Relaxed surfaces of TiGe2O6 (C2/c)

Miller indices refer to the conventional cell with roughly a = 10.0 Å, b = 8.9 Å, c = 5.6 Å, beta = 109.8°. A slab's termination, or an adsorbate's site, needn't be the most stable one. Unless it was free, the lattice is the bulk crystal's, which may come from another functional.

A (110) slab (8 Ge, 24 O and 4 Ti atoms), relaxed in PBEsol:
36
Lattice="5.5518 0 0 1.6909 6.4745 0 0 0 27.122" pbc="T T F"
O 3.144 0.632 7.27
O 3.744 3.779 7.444
Ti 4.003 5.574 7.995
Ge 3.35 2.185 8.141
O 2.409 6.273 8.45
O 1.794 2.451 8.943
O 4.572 1.941 9.397
Ge 0.614 1.256 9.457
O 4.778 5.561 9.586
O 0.893 0.763 11.144
O 6.261 3.92 11.126
Ge 4.799 4.859 11.194
O 3.463 3.754 11.35
Ge 2.003 3.877 12.298
O 4.748 6.14 12.419
Ti 1.392 0.626 12.857
O 1.921 2.373 13.192
O 2.012 5.373 13.25
O 5.231 1.102 13.872
O 5.321 4.101 13.93
Ti 5.851 5.848 14.265
O 2.494 0.334 14.703
Ge 5.24 2.597 14.824
O 3.78 2.72 15.772
Ge 2.444 1.615 15.928
O 0.981 2.554 15.996
O 6.35 5.711 15.978
O 2.465 0.913 17.536
O 2.671 4.534 17.725
Ge 6.628 5.219 17.665
O 5.448 4.024 18.179
O 4.834 0.202 18.672
Ge 3.893 4.289 18.981
Ti 3.24 0.9 19.127
O 3.499 2.695 19.678
O 4.099 5.842 19.852

A (100) slab (12 Ge, 36 O and 6 Ti atoms), relaxed in PBEsol with the first 24 atoms held:
54
Lattice="5.5518 0 0 0 8.8846 0 0 0 28.5606" pbc="T T F"
O 0.754 3.848 11.791
O 3.53 5.037 11.791
O 4.636 0.25 12.06
O 2.949 2.4 12.132
O 0.173 6.485 12.132
O 1.86 8.634 12.06
Ge 3.112 0.76 12.737
Ge 0.336 8.124 12.737
Ge 0.749 3.682 13.557
Ge 3.525 5.203 13.557
O 0.912 2.043 14.162
O 4.777 4.192 14.235
O 2.001 4.693 14.235
O 3.688 6.842 14.162
O 3.107 0.595 14.504
O 0.331 8.29 14.504
Ti 1.388 0.907 15.502
Ti 4.164 7.978 15.502
O 5.221 0.595 16.501
O 2.445 8.29 16.501
O 1.864 2.043 16.842
O 3.551 4.192 16.77
O 0.775 4.693 16.77
O 4.64 6.842 16.842
O 5.245 3.973 7.129
O 2.469 4.912 7.129
O 3.055 2.176 7.249
O 0.279 6.709 7.249
Ge 3.637 3.758 7.803
Ge 0.861 5.126 7.803
O 0.692 0.4 8.177
O 3.467 8.485 8.177
Ge 2.363 0.969 8.343
Ge 5.139 7.915 8.343
O 3.815 4.071 9.56
O 1.039 4.813 9.56
O 2.105 2.003 9.747
O 4.881 6.882 9.747
Ti 2.389 3.457 10.767
Ti 5.165 5.428 10.767
Ge 2.025 3.67 17.393
Ge 4.801 5.215 17.393
Ge 5.201 0.814 18.304
Ge 2.425 8.071 18.304
O 3.699 0.193 18.961
O 5.29 2.406 19.05
O 2.514 6.478 19.05
O 0.923 8.691 18.961
O 2.045 3.691 19.143
O 4.821 5.194 19.143
Ti 5.549 3.869 20.202
Ti 2.773 5.015 20.202
O 4.061 4.054 21.18
O 1.285 4.831 21.18
